Relaxed structures from a DFT study of the reaction ScBr* → Sc* + Br* on Al/Sc-terminated Al3Sc(111) precovered with 12.1 N per nm²

They can include metastable forms and reference structures, such as a clean host or a free molecule. Learned potentials proposed many of the starting structures, and made any amorphous part.

A slab (Al48N14Sc16), relaxed in rev-vdW-DF2 with the first 32 atoms held:
78
Lattice="11.5808 0 0 -5.7904 10.0292 0 0 0 25" pbc="T T F"
Sc 0 0 6
Al 2.895 0 6
Sc 5.79 0 6
Al 8.686 0 6
Al -1.448 2.507 6
Al 1.448 2.507 6
Al 4.343 2.507 6
Al 7.238 2.507 6
Sc -2.895 5.015 6
Al 0 5.015 6
Sc 2.895 5.015 6
Al 5.79 5.015 6
Al -4.343 7.522 6
Al -1.448 7.522 6
Al 1.448 7.522 6
Al 4.343 7.522 6
Al 1.448 0.836 8.364
Al 4.343 0.836 8.364
Al 7.238 0.836 8.364
Al 10.133 0.836 8.364
Sc 0 3.343 8.364
Al 2.895 3.343 8.364
Sc 5.79 3.343 8.364
Al 8.686 3.343 8.364
Al -1.448 5.85 8.364
Al 1.448 5.85 8.364
Al 4.343 5.85 8.364
Al 7.238 5.85 8.364
Sc -2.895 8.358 8.364
Al 0 8.358 8.364
Sc 2.895 8.358 8.364
Al 5.79 8.358 8.364
Al 7.218 4.125 10.623
Al -0.045 1.693 10.718
Sc 2.847 1.663 10.725
Al 4.279 4.109 10.748
Al 1.43 4.163 10.747
Al 2.975 6.623 10.722
Sc 5.813 6.58 10.742
Al -2.814 6.765 10.729
Al -4.385 9.203 10.669
Al 1.401 9.242 10.681
Al 5.715 1.641 10.791
Sc 8.615 1.644 10.846
Al -1.419 9.275 10.768
Al -1.465 4.217 10.917
Sc 0.122 6.745 10.942
Al 4.326 9.136 10.995
N -2.763 6.983 12.683
N 4.382 9.117 12.937
N 8.534 1.674 13.048
N -1.566 4.275 12.953
Sc 8.167 5.134 13.035
Al 5.446 4.642 13.104
N 6.065 6.416 13.064
Al -4.319 7.824 13.106
N 0.175 6.826 13.221
Sc 0.281 0.261 13.278
Al 6.933 2.57 13.26
Sc 2.694 4.706 13.342
Al 4.459 7.328 13.287
Al 10.111 2.52 13.36
Al -0.058 5.051 13.531
Al -1.377 7.726 13.514
Sc 5.853 0.05 13.797
Al 8.832 0.009 13.753
N 3.157 6.468 14.111
Al 1.671 7.455 14.124
N -4.422 9.06 14.384
N -0.403 1.69 14.528
N 5.848 1.886 14.536
N 1.717 9.177 14.519
N 1.162 4.306 14.57
Al 4.262 2.668 14.702
N -1.421 9.064 14.664
Al -2.953 9.942 14.887
Al 1.111 2.57 14.964
N 2.727 1.735 15.076
